Relaxed crystal structures

NaSb (P21/c), relaxed in PBE:
{"group": "P2_1/c", "cell": {"a": 6.819, "b": 6.412, "c": 12.564, "beta": 117.38}, "sites": [["Na", "4e", 0.2298, 0.0971, 0.3262], ["Na", "4e", 0.2327, 0.6645, 0.5418], ["Sb", "4e", 0.2905, 0.1624, 0.604], ["Sb", "4e", 0.3077, 0.5939, 0.2975]]}

NaP (P21/c), relaxed in PBE:
{"group": "P2_1/c", "cell": {"a": 6.032, "b": 5.619, "c": 11.211, "beta": 116.65}, "sites": [["Na", "4e", 0.2092, 0.1161, 0.3349], ["Na", "4e", 0.2313, 0.6634, 0.5235], ["P", "4e", 0.3317, 0.1593, 0.6315], ["P", "4e", 0.3333, 0.6084, 0.284]]}

NaAsS2 (P21/c), relaxed in PBE:
{"group": "P2_1/c", "cell": {"a": 6.016, "b": 5.616, "c": 11.739, "beta": 93.52}, "sites": [["Na", "4e", 0.5061, 0.7419, 0.3748], ["As", "4e", 0.0679, 0.2523, 0.3504], ["S", "4e", -0.0016, 0.6727, 0.3445], ["S", "4e", 0.4328, 0.2432, 0.3737]]}

LaBN2 (Cmce), relaxed in PBE:
{"group": "Cmce", "cell": {"a": 5.216, "b": 10.076, "c": 6.815}, "sites": [["La", "8f", 0, 0.1611, 0.0661], ["B", "8f", 0, 0.0503, 0.6401], ["N", "8e", 0.25, 0.4012, 0.25], ["N", "8f", 0, 0.1061, 0.4167]]}

SrSiN2 (P21/c), relaxed in PBE:
{"group": "P2_1/c", "cell": {"a": 5.949, "b": 7.439, "c": 5.532, "beta": 112.58}, "sites": [["Sr", "4e", 0.3361, 0.5787, 0.1742], ["Si", "4e", 0.102, 0.1411, 0.0748], ["N", "4e", 0.2134, 0.5829, 0.5789], ["N", "4e", 0.2008, 0.2098, 0.3981]]}

BeZrN2 (P21/c), relaxed in PBE:
{"group": "P2_1/c", "cell": {"a": 5.406, "b": 5.408, "c": 5.589, "beta": 97.02}, "sites": [["Zr", "4e", 0.3357, 0.0781, 0.2426], ["Be", "4e", 0.1061, 0.8311, -0.1148], ["N", "4e", 0.0583, 0.3393, 0.3481], ["N", "4e", 0.4083, 0.7456, -0.0265]]}

BeZrN2 (P21/c), relaxed in PBE:
{"group": "P2_1/c", "cell": {"a": 5.026, "b": 6.391, "c": 5.85, "beta": 82.97}, "sites": [["Zr", "4e", 0.4228, 0.6423, 0.7892], ["Be", "4e", 0.1068, 0.1431, 0.0034], ["N", "4e", 0.2246, 0.6062, 0.4633], ["N", "4e", 0.309, 0.1599, 0.4312]]}

ZnZrN2 (P21/c), relaxed in PBE:
{"group": "P2_1/c", "cell": {"a": 5.342, "b": 6.677, "c": 5.679, "beta": 88.18}, "sites": [["Zr", "4e", 0.4706, 0.6243, 0.7583], ["Zn", "4e", 0.0736, 0.1677, 0.1187], ["N", "4e", 0.2803, 0.6154, 0.4278], ["N", "4e", 0.2875, 0.1382, 0.4155]]}

MgTiN2 (Pnma), relaxed in PBE:
{"group": "Pnma", "cell": {"a": 6.114, "b": 4.281, "c": 7.12}, "sites": [["Mg", "4c", 0.0843, 0.25, 0.1198], ["Ti", "4c", 0.0765, 0.25, 0.628], ["N", "4c", 0.4023, 0.25, 0.6406], ["N", "4c", 0.4297, 0.25, 0.1115]]}

MgTiN2 (P2/c), relaxed in PBE:
{"group": "P2/c", "cell": {"a": 5.309, "b": 3.028, "c": 5.253, "beta": 109.13}, "sites": [["Mg", "2e", 0, 0.2412, 0.25], ["Ti", "2f", 0.5, 0.723, 0.25], ["N", "4g", 0.2706, 0.2607, 0.0064]]}

CaTiN2 (P21/c), relaxed in PBE:
{"group": "P2_1/c", "cell": {"a": 5.806, "b": 7.094, "c": 6.131, "beta": 95.27}, "sites": [["Ca", "4e", 0.3074, 0.6114, 0.1188], ["Ti", "4e", 0.1589, 0.138, 0.0762], ["N", "4e", 0.1712, 0.6119, 0.4601], ["N", "4e", 0.2691, 0.1665, 0.3855]]}

CaTiN2 (P21/c), relaxed in PBE:
{"group": "P2_1/c", "cell": {"a": 5.666, "b": 7.248, "c": 5.813, "beta": 84.12}, "sites": [["Ca", "4e", 0.4351, 0.6331, 0.7956], ["Ti", "4e", 0.11, 0.1504, 0.0875], ["N", "4e", 0.2138, 0.5868, 0.4655], ["N", "4e", 0.2601, 0.1684, 0.382]]}

SrGeN2 (P21/c), relaxed in PBE:
{"group": "P2_1/c", "cell": {"a": 6.027, "b": 7.817, "c": 5.682, "beta": 110.86}, "sites": [["Sr", "4e", 0.3458, 0.5955, 0.1771], ["Ge", "4e", 0.1031, 0.1446, 0.0924], ["N", "4e", 0.2252, 0.5819, 0.5716], ["N", "4e", 0.2105, 0.181, 0.4396]]}

LaGaN2 (P21/c), relaxed in PBE:
{"group": "P2_1/c", "cell": {"a": 5.797, "b": 7.614, "c": 6.059, "beta": 111.24}, "sites": [["La", "4e", 0.3324, 0.5893, 0.1916], ["Ga", "4e", 0.1014, 0.1464, 0.1021], ["N", "4e", 0.2612, 0.5833, 0.5629], ["N", "4e", 0.1839, 0.1582, 0.4425]]}

LaGaN2 (P21/c), relaxed in PBE:
{"group": "P2_1/c", "cell": {"a": 6.381, "b": 6.097, "c": 6.399, "beta": 96.04}, "sites": [["La", "4e", 0.3593, 0.085, 0.2484], ["Ga", "4e", 0.1037, 0.8252, -0.1132], ["N", "4e", 0.0503, 0.3445, 0.348], ["N", "4e", 0.3953, 0.7451, -0.0248]]}

YCuS2 (P21/c), relaxed in PBE:
{"group": "P2_1/c", "cell": {"a": 6.379, "b": 7.01, "c": 6.76, "beta": 97.19}, "sites": [["Y", "4e", 0.3064, 0.0479, 0.1988], ["Cu", "4e", 0.0821, 0.6604, 0.05], ["S", "4e", 0.0906, 0.3857, 0.281], ["S", "4e", 0.427, 0.7269, 0.0033]]}
